Relaxed surfaces of K2CuP (Cmcm)

Miller indices refer to the conventional cell with roughly a = 9.8 Å, b = 7.3 Å, c = 5.8 Å. A slab's termination, or an adsorbate's site, needn't be the most stable one. Unless it was free, the lattice is the bulk crystal's, which may come from another functional.

A (110) slab (6 Cu, 12 K and 6 P atoms), relaxed in r2SCAN+rVV10:
24
Lattice="5.6504 0 0 0 6.1188 0 0 0 32.9131" pbc="T T F"
K 4.238 0.082 8.061
P 4.238 2.909 9.359
K 1.413 4.32 9.41
Cu 0.013 1.716 10.584
Cu 2.812 1.716 10.584
K 4.238 4.975 11.776
P 1.413 0.598 11.897
K 1.413 3.617 13.331
K 4.238 1.446 13.669
P 4.238 4.41 15.1
K 1.413 0.123 15.337
Cu 0 3.359 16.457
Cu 2.825 3.359 16.457
K 4.238 0.477 17.576
P 1.413 2.308 17.813
K 1.413 5.273 19.244
K 4.238 3.101 19.582
P 4.238 0.002 21.016
K 1.413 1.743 21.138
Cu 2.838 5.002 22.33
Cu 5.638 5.002 22.33
K 4.238 2.398 23.503
P 1.413 3.81 23.554
K 1.413 0.518 24.852
